Relaxed structures from a DFT study of these cases:
- the reaction Hf(NEtMe)4 → C12H31HfN4* + H* (by C-H scission; Hf(NEtMe)4 = tetrakis(ethylmethylamido)hafnium) at a full inhibitor layer of acetylacetone (enol) (bound by Hacac → C5H7O2* + ½ H2; 2.7 per nm²), less one molecule per cell, on bare W(110)
- the reaction Hf(NEtMe)4 → Hf(NEtMe)3* + NEtMe* (Hf(NEtMe)4 = tetrakis(ethylmethylamido)hafnium) at a full inhibitor layer of acetylacetone (enol) (bound by Hacac → C5H7O2* + ½ H2; 2.7 per nm²) on bare W(110)
- tetrakis(ethylmethylamido)hafnium adsorbed on a full inhibitor layer of acetylacetone (enol) (bound by Hacac → C5H7O2* + ½ H2; 2.7 per nm²), less one molecule per cell, on bare W(110)
- the reaction [C5H7O2]* + Hf(NEtMe)4 → NEtMe* + [C5H7O2]Hf(NEtMe)3* (Hf(NEtMe)4 = tetrakis(ethylmethylamido)hafnium) at a full inhibitor layer of acetylacetone (enol) (bound by Hacac → C5H7O2* + ½ H2; 2.7 per nm²) on bare W(110)
- the reaction Hf(NEtMe)4 → C12H31HfN4* + H* (by C-H scission; Hf(NEtMe)4 = tetrakis(ethylmethylamido)hafnium) at a full inhibitor layer of acetylacetone (enol) (bound by Hacac → C5H7O2* + ½ H2; 2.7 per nm²) on bare W(110)
- tetrakis(ethylmethylamido)hafnium adsorbed on a full inhibitor layer of acetylacetone (enol) (bound by Hacac → C5H7O2* + ½ H2; 2.7 per nm²) on bare W(110)

They can include metastable forms and reference structures, such as a clean host or a free molecule. Learned potentials proposed many of the starting structures, and made any amorphous part.

A slab (C32H60HfN4O8W84, net moment 0.7 μB), relaxed in r2SCAN+rVV10 with the first 42 atoms held:
189
Lattice="12.9382 0 0 -5.9863 11.47 0 0 0 32.5" pbc="T T F"
W 3.862 0.273 6
W 11.586 0.819 6
W 6.373 1.365 6
W 1.159 1.912 6
W 8.883 2.458 6
W 3.669 3.004 6
W -1.545 3.55 6
W 6.179 4.096 6
W 0.965 4.643 6
W 8.69 5.189 6
W 3.476 5.735 6
W -1.738 6.281 6
W 5.986 6.827 6
W 0.772 7.374 6
W 8.497 7.92 6
W 3.283 8.466 6
W -1.931 9.012 6
W 5.793 9.558 6
W 0.579 10.104 6
W -4.635 10.651 6
W 3.09 11.197 6
W 0 0 8.235
W 7.724 0.546 8.235
W 2.51 1.092 8.235
W 10.235 1.639 8.235
W 5.021 2.185 8.235
W -0.193 2.731 8.235
W 7.531 3.277 8.235
W 2.317 3.823 8.235
W 10.042 4.37 8.235
W 4.828 4.916 8.235
W -0.386 5.462 8.235
W 7.338 6.008 8.235
W 2.124 6.554 8.235
W -3.09 7.101 8.235
W 4.635 7.647 8.235
W -0.579 8.193 8.235
W 7.145 8.739 8.235
W 1.931 9.285 8.235
W -3.283 9.832 8.235
W 4.441 10.378 8.235
W -0.772 10.924 8.235
W 11.597 0.828 10.449
W 8.666 5.189 10.445
W 0.755 7.373 10.434
W -1.919 8.996 10.447
W 5.78 9.567 10.44
W 3.842 0.279 10.467
W 6.369 1.348 10.512
W 1.154 1.894 10.5
W 8.858 2.456 10.463
W 3.653 3.008 10.475
W -1.542 3.534 10.494
W 6.16 4.066 10.491
W 0.944 4.64 10.466
W 3.474 5.715 10.516
W -1.756 6.257 10.465
W 5.982 6.816 10.458
W 8.513 7.925 10.49
W 3.269 8.442 10.466
W 0.6 10.112 10.48
W -4.634 10.635 10.513
W 3.102 11.186 10.451
W 4.44 10.322 12.541
W 2.528 1.015 12.639
W 10.197 1.592 12.638
W 7.554 3.256 12.635
W -0.391 5.461 12.632
W 7.344 5.969 12.586
W -0.573 8.137 12.557
W -0.797 10.888 12.635
W 7.85 0.518 12.714
W -0.141 2.77 12.724
W 2.262 3.763 12.725
W 9.979 4.366 12.673
W 4.902 4.965 12.729
W 2.05 6.551 12.655
W -3.104 7.091 12.679
W 4.689 7.612 12.686
W 7.065 8.7 12.651
W 1.866 9.276 12.692
W -3.152 9.784 12.714
W 4.987 2.108 12.801
W 6.923 11.391 12.799
H 3.687 9.058 13.696
O 12.027 1.486 14.162
O 4.114 3.72 14.153
O 7.504 1.905 14.264
O -0.621 4.195 14.297
O -3.526 8.435 14.323
O 1.472 10.643 14.344
O -3.503 11.172 14.309
O 4.493 6.381 14.358
C 2.327 5.281 14.616
C 3.106 6.533 14.647
C 8.026 8.463 14.631
C 10.719 1.62 14.708
C 6.151 1.903 14.705
C 10.24 2.989 14.737
C -1.996 4.267 14.683
C 7.43 9.801 14.718
C 0.084 10.716 14.655
C -4.87 11.132 14.702
C 5.506 0.584 14.779
C 2.833 3.907 14.774
H 9.276 3.053 15.234
H 1.385 5.367 15.156
H 4.573 0.586 15.339
H 7.906 6.44 15.348
H -0.101 8.662 15.261
H 6.523 9.788 15.314
H 4.662 11.091 15.445
H -1.861 6.231 15.543
H 6.226 3.844 15.642
C -0.381 9.66 15.624
C 10.331 0.626 15.748
H 0.987 1.536 15.74
C 7.637 7.453 15.676
H 3.327 8.414 15.694
H -1.467 9.689 15.724
H 9.245 0.609 15.823
C -2.171 5.222 15.831
C 2.906 7.416 15.849
H 6.559 7.472 15.844
C 0.906 0.473 15.946
C 6.066 2.797 15.916
H 2.99 2.221 16.095
C 2.7 3.271 16.116
H 9.72 5.261 16.138
H 1.842 7.529 16.059
H -0.08 0.29 16.366
H 5.109 2.712 16.419
H 1.66 3.338 16.439
H 6.853 2.5 16.62
H 8.159 7.652 16.623
H 0.073 9.796 16.616
H 1.657 0.19 16.697
H 10.753 0.857 16.738
H -1.567 4.903 16.692
H 3.394 6.974 16.729
H 3.314 3.801 16.854
H 1.577 11.28 17.039
H -0.732 2.728 17.27
H 5.43 10.009 17.579
H 9.771 3.122 17.817
H 8.163 1.233 17.859
H 7.149 9.789 17.891
C 7.773 0.228 18.031
H 1.805 9.137 18.102
H 5.74 0.892 18.326
C -0.567 2.496 18.334
C 6.151 9.634 18.315
H 0.207 1.729 18.392
H 5.984 8.549 18.399
C 2.648 9.566 18.632
N 2.831 10.899 18.676
H -0.177 3.401 18.814
C 6.494 0.304 18.854
C 10.036 2.943 18.873
N 11.159 2.018 18.965
H 0.103 10.777 19.032
H -1.9 4.856 19.108
H 3.389 8.91 19.072
H 9.151 2.459 19.328
H 9.327 4.876 19.517
C 10.239 4.28 19.576
H -4.241 9.698 19.561
N 5.964 10.296 19.599
Hf 10.515 0.241 19.67
H 6.686 0.77 19.824
C -4.65 10.113 20.483
H -4.516 11.197 20.456
H 10.492 4.132 20.628
H 6.701 8.669 20.697
C 6.813 9.764 20.652
H -4.064 9.714 21.314
N 10.071 0.512 21.623
H 3.366 10.003 21.55
H 6.457 10.16 21.608
H 8.503 2.774 21.878
H 10.964 2.331 22.046
C 3.409 10.853 22.243
C 10.244 1.649 22.507
H 2.373 11.075 22.527
C 8.952 2.407 22.804
H 3.943 10.512 23.141
H 8.22 1.774 23.308
H 10.692 1.313 23.455
H 9.148 3.265 23.451

A slab (C27H53HfN4O6W84), relaxed in r2SCAN+rVV10 with the first 42 atoms held:
175
Lattice="12.9382 0 0 -5.9863 11.47 0 0 0 30" pbc="T T F"
W 3.862 0.273 6
W 11.586 0.819 6
W 6.373 1.365 6
W 1.159 1.912 6
W 8.883 2.458 6
W 3.669 3.004 6
W -1.545 3.55 6
W 6.179 4.096 6
W 0.965 4.643 6
W 8.69 5.189 6
W 3.476 5.735 6
W -1.738 6.281 6
W 5.986 6.827 6
W 0.772 7.374 6
W 8.497 7.92 6
W 3.283 8.466 6
W -1.931 9.012 6
W 5.793 9.558 6
W 0.579 10.104 6
W -4.635 10.651 6
W 3.09 11.197 6
W 0 0 8.235
W 7.724 0.546 8.235
W 2.51 1.092 8.235
W 10.235 1.639 8.235
W 5.021 2.185 8.235
W -0.193 2.731 8.235
W 7.531 3.277 8.235
W 2.317 3.823 8.235
W 10.042 4.37 8.235
W 4.828 4.916 8.235
W -0.386 5.462 8.235
W 7.338 6.008 8.235
W 2.124 6.554 8.235
W -3.09 7.101 8.235
W 4.635 7.647 8.235
W -0.579 8.193 8.235
W 7.145 8.739 8.235
W 1.931 9.285 8.235
W -3.283 9.832 8.235
W 4.441 10.378 8.235
W -0.772 10.924 8.235
W 3.648 2.993 10.441
W 8.666 5.2 10.445
W 3.277 8.453 10.45
W 5.786 9.572 10.446
W 3.845 0.269 10.465
W 11.59 0.831 10.452
W 6.372 1.35 10.507
W 1.144 1.875 10.498
W 8.861 2.471 10.461
W -1.537 3.537 10.514
W 6.157 4.081 10.486
W 0.958 4.632 10.475
W 3.473 5.727 10.458
W -1.75 6.257 10.48
W 5.986 6.829 10.469
W 0.774 7.363 10.473
W 8.506 7.926 10.509
W -1.915 8.986 10.458
W 0.604 10.108 10.488
W -4.641 10.624 10.527
W 3.097 11.199 10.456
W 4.434 10.316 12.539
W 2.551 1.09 12.633
W 7.54 3.295 12.644
W 2.363 3.793 12.59
W 4.828 4.927 12.62
W 7.298 5.973 12.622
W 2.11 6.522 12.641
W 4.611 7.631 12.6
W -0.568 8.123 12.596
W 7.835 0.561 12.721
W 10.199 1.604 12.666
W 4.972 2.139 12.74
W -0.115 2.785 12.733
W 9.965 4.382 12.678
W -0.336 5.456 12.676
W -3.125 7.093 12.691
W 7.028 8.723 12.714
W 1.918 9.249 12.686
W -3.158 9.796 12.717
W -0.808 10.855 12.652
W 6.91 11.398 12.833
O 11.995 1.503 14.147
O 7.296 1.966 14.243
O 1.357 10.683 14.242
O -0.596 4.187 14.323
O -3.554 8.473 14.317
O -3.533 11.204 14.251
C 5.372 0.575 14.748
C 10.699 1.649 14.734
C 5.928 1.936 14.699
C 10.226 3.023 14.723
C -1.976 4.287 14.678
C 8.005 8.528 14.676
C 0.002 10.73 14.693
C -4.871 11.194 14.731
C 7.43 9.874 14.801
H 2.13 6.406 14.993
H 9.273 3.103 15.239
H 4.417 0.531 15.268
H 2.552 8.68 15.299
H 3.775 5.932 15.417
H 7.905 6.511 15.41
H 0.015 8.71 15.412
H 6.543 9.873 15.428
H -1.762 6.212 15.608
H 4.24 8.309 15.618
H 4.664 11.154 15.567
H 1.25 1.644 15.692
H 6.069 3.827 15.693
H 2.186 4.064 15.661
C 7.651 7.525 15.742
C -0.305 9.705 15.744
C 10.359 0.704 15.838
C -2.152 5.218 15.847
C 1.018 0.606 15.946
C 5.742 2.806 15.912
C 2.784 6.114 15.873
H 6.579 7.55 15.946
H -1.379 9.67 15.935
H 9.276 0.707 15.983
H 9.731 5.314 16.102
C 3.254 8.425 16.11
H 4.684 2.841 16.181
H 0.025 0.571 16.387
C 2.222 4.829 16.445
H 1.738 0.257 16.696
H -1.614 4.83 16.721
H 8.2 7.734 16.67
H 0.22 9.932 16.682
H 10.839 0.975 16.787
H 6.312 2.421 16.769
H 1.201 4.968 16.811
N 2.837 7.22 16.788
H 3.309 9.275 16.793
H 2.843 4.455 17.263
H 0.023 7.016 17.423
H 5.92 9.137 17.802
H 5.256 4.584 18.21
H 5.286 6.348 18.18
C -0.327 7.106 18.453
H -0.943 8.017 18.517
H 5.589 10.725 18.503
H -0.99 6.253 18.662
C 5.947 9.719 18.728
H 3.307 10.832 18.66
C 5.131 5.48 18.838
Hf 2.766 7.163 18.837
H 6.988 9.801 19.05
H 1.896 9.93 19.213
N 3.81 5.529 19.442
N 0.791 7.149 19.377
N 3.7 8.877 19.427
C 2.954 10.121 19.422
H 3.562 3.448 19.479
H 5.947 5.494 19.573
C 5.093 9.045 19.802
H 5.515 8.06 20.026
C 3.448 4.318 20.15
H 2.384 4.374 20.402
H 3.011 10.632 20.396
C 0.33 7.273 20.747
H 5.16 9.627 20.736
H -0.284 8.183 20.859
H -0.338 6.43 20.991
H 5.318 3.941 21.199
C 4.257 4.071 21.42
H 2.128 8.173 21.566
H 2.083 6.407 21.69
C 1.474 7.315 21.746
H 3.912 3.167 21.926
H 4.156 4.913 22.108
H 1.096 7.392 22.766

A slab (C27H53HfN4O6W84), relaxed in r2SCAN+rVV10 with the first 42 atoms held:
175
Lattice="12.9382 0 0 -5.9863 11.47 0 0 0 30" pbc="T T F"
W 3.862 0.273 6
W 11.586 0.819 6
W 6.373 1.365 6
W 1.159 1.912 6
W 8.883 2.458 6
W 3.669 3.004 6
W -1.545 3.55 6
W 6.179 4.096 6
W 0.965 4.643 6
W 8.69 5.189 6
W 3.476 5.735 6
W -1.738 6.281 6
W 5.986 6.827 6
W 0.772 7.374 6
W 8.497 7.92 6
W 3.283 8.466 6
W -1.931 9.012 6
W 5.793 9.558 6
W 0.579 10.104 6
W -4.635 10.651 6
W 3.09 11.197 6
W 0 0 8.235
W 7.724 0.546 8.235
W 2.51 1.092 8.235
W 10.235 1.639 8.235
W 5.021 2.185 8.235
W -0.193 2.731 8.235
W 7.531 3.277 8.235
W 2.317 3.823 8.235
W 10.042 4.37 8.235
W 4.828 4.916 8.235
W -0.386 5.462 8.235
W 7.338 6.008 8.235
W 2.124 6.554 8.235
W -3.09 7.101 8.235
W 4.635 7.647 8.235
W -0.579 8.193 8.235
W 7.145 8.739 8.235
W 1.931 9.285 8.235
W -3.283 9.832 8.235
W 4.441 10.378 8.235
W -0.772 10.924 8.235
W 11.59 0.829 10.45
W 3.648 2.994 10.443
W 8.667 5.198 10.444
W 3.843 0.271 10.463
W 6.372 1.35 10.507
W 1.144 1.877 10.499
W 8.861 2.468 10.462
W -1.536 3.537 10.514
W 6.159 4.078 10.485
W 0.96 4.631 10.474
W 3.474 5.728 10.461
W -1.748 6.257 10.479
W 5.986 6.826 10.468
W 0.778 7.367 10.471
W 8.504 7.924 10.508
W 3.28 8.454 10.451
W -1.917 8.986 10.452
W 5.783 9.57 10.45
W 0.604 10.109 10.487
W -4.644 10.623 10.528
W 3.097 11.197 10.459
W 4.431 10.314 12.548
W 2.55 1.093 12.63
W 7.543 3.289 12.641
W 2.364 3.801 12.599
W 4.828 4.929 12.623
W 7.296 5.97 12.621
W 2.114 6.527 12.625
W 4.599 7.63 12.614
W -0.567 8.128 12.593
W -0.809 10.854 12.641
W 7.837 0.546 12.727
W 10.2 1.601 12.663
W 4.973 2.135 12.746
W -0.114 2.792 12.733
W 9.961 4.383 12.673
W -0.326 5.469 12.672
W -3.124 7.09 12.686
W 7.018 8.716 12.715
W 1.922 9.25 12.704
W -3.158 9.793 12.709
W 6.904 11.398 12.833
O 11.993 1.518 14.146
O 7.293 1.953 14.232
O -3.534 11.193 14.237
O -0.625 4.201 14.303
O -3.559 8.466 14.302
O 1.374 10.667 14.267
C 5.376 0.556 14.743
C 10.697 1.67 14.732
C 5.929 1.918 14.704
C 10.214 3.037 14.726
C -2 4.304 14.678
C 8.003 8.518 14.674
C 0.009 10.713 14.686
C -4.871 11.18 14.723
C 7.429 9.863 14.791
H 9.26 3.108 15.243
H 4.421 0.511 15.261
H 7.876 6.498 15.406
H 2.964 6.798 15.448
H 0.025 8.698 15.42
H 6.543 9.862 15.419
H 4.676 11.18 15.543
H -1.792 6.238 15.59
H 1.361 1.596 15.69
H 6.103 3.795 15.701
H 3.843 5.288 15.726
C 7.662 7.519 15.746
C -0.332 9.689 15.729
C 10.357 0.721 15.826
H 2.048 3.826 15.753
C -2.173 5.244 15.84
C 1.036 0.586 15.939
C 5.763 2.779 15.921
H -1.413 9.635 15.863
H 9.275 0.707 15.964
H 6.601 7.574 15.994
H 9.708 5.333 16.095
H 4.709 2.828 16.206
C 3.511 6.217 16.216
H 0.027 0.636 16.341
H 0.905 5.954 16.335
H 4.417 6.795 16.454
H 0.527 3.506 16.57
H 3.704 9.611 16.642
H 1.696 0.184 16.717
C 1.522 3.931 16.71
H -1.633 4.87 16.719
H 8.251 7.711 16.653
H 0.137 9.936 16.689
H 10.827 0.988 16.781
H 6.336 2.385 16.771
C 1.425 5.39 17.13
H 2.243 8.797 17.172
N 2.709 6.005 17.399
H 2.056 3.348 17.465
C 3.066 9.425 17.518
H 5.722 10.421 17.49
H 5.506 4.789 17.75
H 2.639 10.395 17.824
H 0.814 5.464 18.036
H 6.478 8.962 18.136
H 7.048 5.48 18.255
C 5.99 9.9 18.409
C 6.101 5.06 18.623
N 3.763 8.782 18.612
H 0.507 7.777 18.91
H 6.709 10.525 18.945
Hf 3.534 6.803 19.06
H 6.344 4.128 19.159
C 4.752 9.624 19.257
N 5.357 5.976 19.46
H 4.291 10.583 19.551
H 1.363 9.006 19.849
C 0.608 8.219 19.906
H 8.072 6.379 20.118
H 7.222 7.927 20.122
H -0.349 8.674 20.166
H 5.066 9.143 20.193
N 2.23 6.486 20.605
C 7.33 6.978 20.65
C 5.99 6.252 20.738
C 0.993 7.166 20.931
H 0.182 6.422 21.008
H 3.437 4.905 21.299
H 6.13 5.31 21.298
H 5.299 6.856 21.346
H 1.705 4.683 21.585
C 2.513 5.429 21.56
H 7.723 7.179 21.648
H 1.063 7.633 21.929
H 2.628 5.818 22.584

A slab (C15H21O6W84), relaxed in r2SCAN+rVV10 with the first 42 atoms held:
126
Lattice="12.9382 0 0 -5.9863 11.47 0 0 0 25" pbc="T T F"
W 3.862 0.273 6
W 11.586 0.819 6
W 6.373 1.365 6
W 1.159 1.912 6
W 8.883 2.458 6
W 3.669 3.004 6
W -1.545 3.55 6
W 6.179 4.096 6
W 0.965 4.643 6
W 8.69 5.189 6
W 3.476 5.735 6
W -1.738 6.281 6
W 5.986 6.827 6
W 0.772 7.374 6
W 8.497 7.92 6
W 3.283 8.466 6
W -1.931 9.012 6
W 5.793 9.558 6
W 0.579 10.104 6
W -4.635 10.651 6
W 3.09 11.197 6
W 0 0 8.235
W 7.724 0.546 8.235
W 2.51 1.092 8.235
W 10.235 1.639 8.235
W 5.021 2.185 8.235
W -0.193 2.731 8.235
W 7.531 3.277 8.235
W 2.317 3.823 8.235
W 10.042 4.37 8.235
W 4.828 4.916 8.235
W -0.386 5.462 8.235
W 7.338 6.008 8.235
W 2.124 6.554 8.235
W -3.09 7.101 8.235
W 4.635 7.647 8.235
W -0.579 8.193 8.235
W 7.145 8.739 8.235
W 1.931 9.285 8.235
W -3.283 9.832 8.235
W 4.441 10.378 8.235
W -0.772 10.924 8.235
W 11.59 0.829 10.447
W 3.648 2.996 10.444
W 8.668 5.198 10.444
W 3.842 0.273 10.463
W 6.373 1.351 10.506
W 1.145 1.878 10.497
W 8.862 2.468 10.461
W -1.537 3.537 10.516
W 6.162 4.079 10.482
W 0.959 4.63 10.476
W 3.474 5.729 10.461
W -1.749 6.256 10.48
W 5.987 6.827 10.47
W 0.775 7.367 10.469
W 8.504 7.925 10.51
W 3.279 8.453 10.452
W -1.919 8.988 10.453
W 5.782 9.568 10.451
W 0.602 10.109 10.485
W -4.644 10.625 10.527
W 3.096 11.196 10.459
W 4.427 10.309 12.545
W 2.551 1.096 12.63
W 7.546 3.29 12.64
W 2.362 3.804 12.6
W 4.829 4.932 12.624
W 7.298 5.971 12.619
W 2.113 6.528 12.621
W 4.597 7.627 12.623
W -0.568 8.128 12.588
W -0.808 10.857 12.642
W 7.835 0.549 12.723
W 10.202 1.597 12.664
W 4.976 2.14 12.74
W -0.115 2.788 12.734
W 9.963 4.38 12.678
W -0.327 5.465 12.676
W -3.128 7.092 12.689
W 7.016 8.721 12.72
W 1.918 9.247 12.702
W -3.158 9.8 12.707
W 6.905 11.402 12.824
O 11.984 1.5 14.139
O 7.297 1.959 14.233
O -3.513 11.21 14.246
O -0.621 4.184 14.305
O -3.564 8.481 14.302
O 1.369 10.673 14.257
C 5.377 0.57 14.74
C 10.69 1.644 14.735
C 5.932 1.931 14.699
C 10.216 3.016 14.734
C -1.995 4.282 14.684
C 7.999 8.547 14.676
C 0.006 10.724 14.685
C -4.855 11.214 14.713
C 7.433 9.901 14.786
H 9.261 3.093 15.247
H 4.422 0.526 15.258
H 7.892 6.543 15.433
H 0.014 8.708 15.412
H 6.55 9.908 15.418
H 4.629 11.136 15.536
H -1.781 6.216 15.59
H 1.295 1.665 15.666
H 6.091 3.814 15.698
C -0.324 9.701 15.731
C 10.35 0.687 15.828
C -2.162 5.223 15.845
C 7.653 7.562 15.758
C 1.035 0.635 15.922
C 5.755 2.796 15.914
H -1.402 9.66 15.891
H 9.271 0.707 15.987
H 6.587 7.599 15.981
H 9.721 5.315 16.106
H 4.7 2.842 16.187
H 0.035 0.627 16.348
H 1.736 0.274 16.684
H -1.615 4.85 16.719
H 8.222 7.776 16.672
H 0.172 9.939 16.68
H 10.847 0.935 16.774
H 6.323 2.403 16.767

A slab (C27H53HfN4O6W84), relaxed in r2SCAN+rVV10 with the first 42 atoms held:
175
Lattice="12.9382 0 0 -5.9863 11.47 0 0 0 30" pbc="T T F"
W 3.862 0.273 6
W 11.586 0.819 6
W 6.373 1.365 6
W 1.159 1.912 6
W 8.883 2.458 6
W 3.669 3.004 6
W -1.545 3.55 6
W 6.179 4.096 6
W 0.965 4.643 6
W 8.69 5.189 6
W 3.476 5.735 6
W -1.738 6.281 6
W 5.986 6.827 6
W 0.772 7.374 6
W 8.497 7.92 6
W 3.283 8.466 6
W -1.931 9.012 6
W 5.793 9.558 6
W 0.579 10.104 6
W -4.635 10.651 6
W 3.09 11.197 6
W 0 0 8.235
W 7.724 0.546 8.235
W 2.51 1.092 8.235
W 10.235 1.639 8.235
W 5.021 2.185 8.235
W -0.193 2.731 8.235
W 7.531 3.277 8.235
W 2.317 3.823 8.235
W 10.042 4.37 8.235
W 4.828 4.916 8.235
W -0.386 5.462 8.235
W 7.338 6.008 8.235
W 2.124 6.554 8.235
W -3.09 7.101 8.235
W 4.635 7.647 8.235
W -0.579 8.193 8.235
W 7.145 8.739 8.235
W 1.931 9.285 8.235
W -3.283 9.832 8.235
W 4.441 10.378 8.235
W -0.772 10.924 8.235
W 3.842 0.277 10.449
W 3.65 2.995 10.447
W 8.664 5.197 10.441
W -1.921 8.988 10.438
W 5.786 9.573 10.447
W 11.592 0.83 10.454
W 6.372 1.353 10.51
W 1.142 1.879 10.492
W 8.858 2.464 10.472
W -1.538 3.536 10.506
W 6.157 4.078 10.488
W 0.965 4.647 10.489
W 3.473 5.728 10.472
W -1.753 6.257 10.472
W 5.982 6.828 10.467
W 0.779 7.367 10.477
W 8.502 7.925 10.51
W 3.274 8.443 10.462
W 0.608 10.11 10.486
W -4.644 10.626 10.528
W 3.102 11.197 10.456
W 2.558 1.097 12.624
W 7.539 3.294 12.645
W 2.342 3.768 12.602
W 4.85 4.926 12.626
W 7.308 5.982 12.606
W 4.623 7.663 12.603
W -0.623 8.122 12.567
W 4.444 10.325 12.552
W -0.805 10.868 12.608
W 7.846 0.526 12.742
W 10.202 1.596 12.67
W -0.131 2.784 12.718
W 9.959 4.377 12.681
W -0.359 5.452 12.665
W -3.124 7.082 12.689
W 7.041 8.719 12.742
W 1.938 9.292 12.7
W -3.148 9.797 12.687
W 4.986 2.122 12.765
W 6.918 11.408 12.827
W 2.108 6.528 12.882
H 0.956 7.982 13.637
H 3.193 5.069 13.68
O 12.011 1.509 14.161
O 7.32 1.934 14.226
O -3.486 11.204 14.231
O -0.592 4.201 14.324
O -3.511 8.499 14.296
O 1.406 10.663 14.321
C 0.013 10.693 14.634
C 5.375 0.541 14.679
C 10.712 1.654 14.738
C 5.963 1.89 14.72
C 10.24 3.028 14.74
C -1.97 4.294 14.684
C 8.059 8.556 14.693
C -4.829 11.222 14.693
C 7.458 9.905 14.762
H 4.466 7.455 14.921
C 2.011 6.713 15.039
H 4.421 0.5 15.199
H 9.285 3.107 15.254
H 4.468 4.916 15.353
H 0.961 6.677 15.399
H -0.093 8.676 15.385
H 6.585 9.906 15.411
H 1.375 1.648 15.638
H -1.817 6.252 15.56
H 8.027 6.612 15.6
H 4.643 11.15 15.554
H 5.993 5.714 15.739
C -0.408 9.688 15.663
C 10.368 0.706 15.838
C -2.157 5.248 15.835
H -1.495 9.685 15.755
C 1.083 0.631 15.907
C 4.258 6.985 15.905
C 7.82 7.652 15.867
H 9.289 0.732 15.996
C 5.893 2.59 16.045
H 6.361 3.571 15.973
C 4.943 5.646 16.017
H 1.467 4.331 16.082
H 9.726 5.308 16.103
N 2.826 6.865 16.074
H 6.791 7.729 16.212
H 0.083 0.659 16.333
H 4.855 2.717 16.358
H 0.035 9.918 16.635
H 1.778 0.254 16.669
H 0.141 3.382 16.722
H -1.588 4.915 16.713
H 4.634 7.677 16.666
H 8.488 7.937 16.692
H 10.869 0.957 16.784
H 6.42 2.005 16.812
H 2.431 9.716 16.834
C 1.081 3.878 16.999
H 4.873 5.257 17.036
H 1.784 3.093 17.319
C 2.655 9.737 17.904
Hf 1.856 6.623 17.96
N 0.878 4.854 18.06
H 3.4 8.961 18.112
H 3.132 10.69 18.137
H -1.184 9.017 18.407
N 0.777 8.251 18.528
H 0.677 10.346 18.461
H -1.081 7.281 18.693
C 1.392 9.555 18.734
H 3.412 4.312 18.846
C -0.616 8.239 18.935
H 5.48 8.158 18.904
H -0.681 3.816 19
C 0.324 4.205 19.235
N 3.377 6.374 19.283
H 4.967 4.958 19.365
H 0.936 3.319 19.475
C 3.883 5.031 19.521
H 1.612 9.715 19.803
H 6.052 6.841 19.929
C 5.397 7.713 19.899
H -0.737 8.417 20.014
C 3.949 7.343 20.207
H 3.336 8.249 20.199
H -0.428 5.941 20.306
C 0.252 5.103 20.459
H 3.677 4.705 20.552
H 5.773 8.436 20.626
H 1.238 5.503 20.712
H 3.888 6.945 21.233
H -0.109 4.537 21.319
